Relaxed surfaces of RuNi2Re3O11F (Amm2)

Miller indices refer to the conventional cell with roughly a = 8.7 Å, b = 6.8 Å, c = 6.6 Å. A slab's termination, or an adsorbate's site, needn't be the most stable one. Unless it was free, the lattice is the bulk crystal's, which may come from another functional.

A (010) slab (3 F, 6 Ni, 33 O, 9 Re and 3 Ru atoms, net moment 6 μB), relaxed in RPBE:
54
Lattice="6.6959 0 0 0 8.8105 0 0 0 24.3919" pbc="T T F"
O 6.687 0 7.204
O 6.695 2.944 7.51
O 6.695 5.867 7.51
Re 0.015 1.319 8.672
O 1.915 1.377 8.694
O 4.796 1.381 8.706
F 1.985 4.405 8.669
O 4.616 4.405 8.664
Re 6.427 4.405 8.706
O 1.915 7.434 8.694
O 4.796 7.429 8.706
Re 0.015 7.492 8.672
Ru 3.357 0 8.806
Ni 3.367 2.834 8.905
Ni 3.367 5.977 8.905
O 6.692 2.968 9.987
O 6.692 5.842 9.987
O 0.007 0 10.181
O 3.341 0 10.725
O 3.334 2.921 10.935
O 3.334 5.89 10.935
Ru 0.004 0 12.196
O 1.454 1.383 12.196
Re 3.358 1.362 12.196
O 5.243 1.374 12.196
Ni 0.046 2.864 12.196
O 1.316 4.405 12.196
Re 3.115 4.405 12.196
F 5.253 4.405 12.196
Ni 0.046 5.946 12.196
O 1.454 7.428 12.196
Re 3.358 7.448 12.196
O 5.243 7.437 12.196
O 3.334 2.921 13.457
O 3.334 5.89 13.457
O 3.341 0 13.666
O 0.007 0 14.21
O 6.692 2.968 14.405
O 6.692 5.842 14.405
Ni 3.367 2.834 15.487
Ni 3.367 5.977 15.487
Ru 3.357 0 15.586
Re 0.015 1.319 15.72
O 1.915 1.377 15.698
O 4.796 1.381 15.686
F 1.985 4.405 15.723
O 4.616 4.405 15.728
Re 6.427 4.405 15.686
O 1.915 7.434 15.698
O 4.796 7.429 15.686
Re 0.015 7.492 15.72
O 6.695 2.944 16.881
O 6.695 5.867 16.881
O 6.687 0 17.188

A (010) slab with H added as an adsorbate (3 F, 1 H, 6 Ni, 33 O, 9 Re and 3 Ru atoms, net moment 5 μB), relaxed in RPBE with the first 36 atoms held:
55
Lattice="6.6959 0 0 0 8.8105 0 0 0 24.3919" pbc="T T F"
O 6.687 0 5.954
O 6.695 2.944 6.26
O 6.695 5.867 6.26
Re 0.015 1.319 7.422
O 1.915 1.377 7.444
F 1.985 4.405 7.419
O 4.616 4.405 7.414
O 1.915 7.434 7.444
Re 0.015 7.492 7.422
O 4.796 1.381 7.456
Re 6.427 4.405 7.456
O 4.796 7.429 7.456
Ru 3.357 0 7.556
Ni 3.367 2.834 7.655
Ni 3.367 5.977 7.655
O 6.692 2.968 8.737
O 6.692 5.842 8.737
O 0.007 0 8.931
O 3.341 0 9.475
O 3.334 2.921 9.685
O 3.334 5.89 9.685
Ru 0.004 0 10.946
O 1.454 1.383 10.946
Re 3.358 1.362 10.946
O 5.243 1.374 10.946
Ni 0.046 2.864 10.946
O 1.316 4.405 10.946
Re 3.115 4.405 10.946
F 5.253 4.405 10.946
Ni 0.046 5.946 10.946
O 1.454 7.428 10.946
Re 3.358 7.448 10.946
O 5.243 7.437 10.946
O 3.334 2.921 12.207
O 3.334 5.89 12.207
O 3.341 0 12.416
O 0.022 0 12.956
O 0.004 2.888 13.116
O 0.007 5.919 13.113
Ni 3.411 2.824 14.227
Ni 3.412 5.983 14.227
Ru 3.374 -0.001 14.369
Re 0.028 1.355 14.443
F 1.967 4.403 14.414
O 4.646 4.405 14.401
Re 6.459 4.404 14.369
Re 0.029 7.454 14.439
O 1.929 1.356 14.526
O 4.808 1.362 14.484
O 4.808 7.447 14.473
O 1.93 7.453 14.525
O 0.003 2.937 15.598
O 0.001 5.872 15.596
O 6.624 8.806 16.079
H 0.733 8.805 16.628

A (010) slab with H added as an adsorbate (3 F, 1 H, 6 Ni, 33 O, 9 Re and 3 Ru atoms, net moment 5 μB), relaxed in RPBE with the first 36 atoms held:
55
Lattice="6.6959 0 0 0 8.8105 0 0 0 24.3919" pbc="T T F"
O 6.687 0 5.954
O 6.695 2.944 6.26
O 6.695 5.867 6.26
Re 0.015 1.319 7.422
O 1.915 1.377 7.444
F 1.985 4.405 7.419
O 4.616 4.405 7.414
O 1.915 7.434 7.444
Re 0.015 7.492 7.422
O 4.796 1.381 7.456
Re 6.427 4.405 7.456
O 4.796 7.429 7.456
Ru 3.357 0 7.556
Ni 3.367 2.834 7.655
Ni 3.367 5.977 7.655
O 6.692 2.968 8.737
O 6.692 5.842 8.737
O 0.007 0 8.931
O 3.341 0 9.475
O 3.334 2.921 9.685
O 3.334 5.89 9.685
Ru 0.004 0 10.946
O 1.454 1.383 10.946
Re 3.358 1.362 10.946
O 5.243 1.374 10.946
Ni 0.046 2.864 10.946
O 1.316 4.405 10.946
Re 3.115 4.405 10.946
F 5.253 4.405 10.946
Ni 0.046 5.946 10.946
O 1.454 7.428 10.946
Re 3.358 7.448 10.946
O 5.243 7.437 10.946
O 3.334 2.921 12.207
O 3.334 5.89 12.207
O 3.341 0 12.416
O 0.014 0.001 12.955
O 6.672 5.893 13.135
O 0.015 2.925 13.229
Ni 3.422 2.838 14.234
Ni 3.452 5.954 14.204
Ru 3.375 8.794 14.348
Re 6.491 4.456 14.381
O 4.807 7.429 14.444
Re 0.037 1.25 14.465
O 1.926 1.371 14.485
O 4.804 1.383 14.48
F 1.963 4.399 14.493
O 4.665 4.406 14.508
Re 0.035 7.484 14.497
O 1.917 7.452 14.453
O 0.027 5.895 15.656
O 0.03 2.884 15.8
O 6.687 8.778 15.968
H 6.161 2.835 16.588

A (010) slab with OH added as an adsorbate (3 F, 1 H, 6 Ni, 34 O, 9 Re and 3 Ru atoms, net moment 7 μB), relaxed in RPBE with the first 36 atoms held:
56
Lattice="6.6959 0 0 0 8.8105 0 0 0 24.3919" pbc="T T F"
O 6.687 0 5.954
O 6.695 2.944 6.26
O 6.695 5.867 6.26
Re 0.015 1.319 7.422
O 1.915 1.377 7.444
F 1.985 4.405 7.419
O 4.616 4.405 7.414
O 1.915 7.434 7.444
Re 0.015 7.492 7.422
O 4.796 1.381 7.456
Re 6.427 4.405 7.456
O 4.796 7.429 7.456
Ru 3.357 0 7.556
Ni 3.367 2.834 7.655
Ni 3.367 5.977 7.655
O 6.692 2.968 8.737
O 6.692 5.842 8.737
O 0.007 0 8.931
O 3.341 0 9.475
O 3.334 2.921 9.685
O 3.334 5.89 9.685
Ru 0.004 0 10.946
O 1.454 1.383 10.946
Re 3.358 1.362 10.946
O 5.243 1.374 10.946
Ni 0.046 2.864 10.946
O 1.316 4.405 10.946
Re 3.115 4.405 10.946
F 5.253 4.405 10.946
Ni 0.046 5.946 10.946
O 1.454 7.428 10.946
Re 3.358 7.448 10.946
O 5.243 7.437 10.946
O 3.334 2.921 12.207
O 3.334 5.89 12.207
O 3.341 0 12.416
O 0.002 0.006 12.938
O 6.685 2.961 13.146
O 6.686 5.838 13.143
Ni 3.354 2.828 14.219
Ni 3.355 5.982 14.226
Re 0.006 1.324 14.433
O 1.913 1.387 14.437
O 4.789 1.386 14.433
Re 6.418 4.406 14.446
O 1.901 7.415 14.408
O 4.796 7.414 14.39
Re 0.007 7.489 14.437
F 1.978 4.405 14.454
O 4.609 4.402 14.473
Ru 3.349 8.805 14.5
O 6.695 2.956 15.621
O 6.689 5.855 15.618
O 6.682 8.801 15.885
O 3.358 8.657 16.42
H 3.436 0.712 16.862
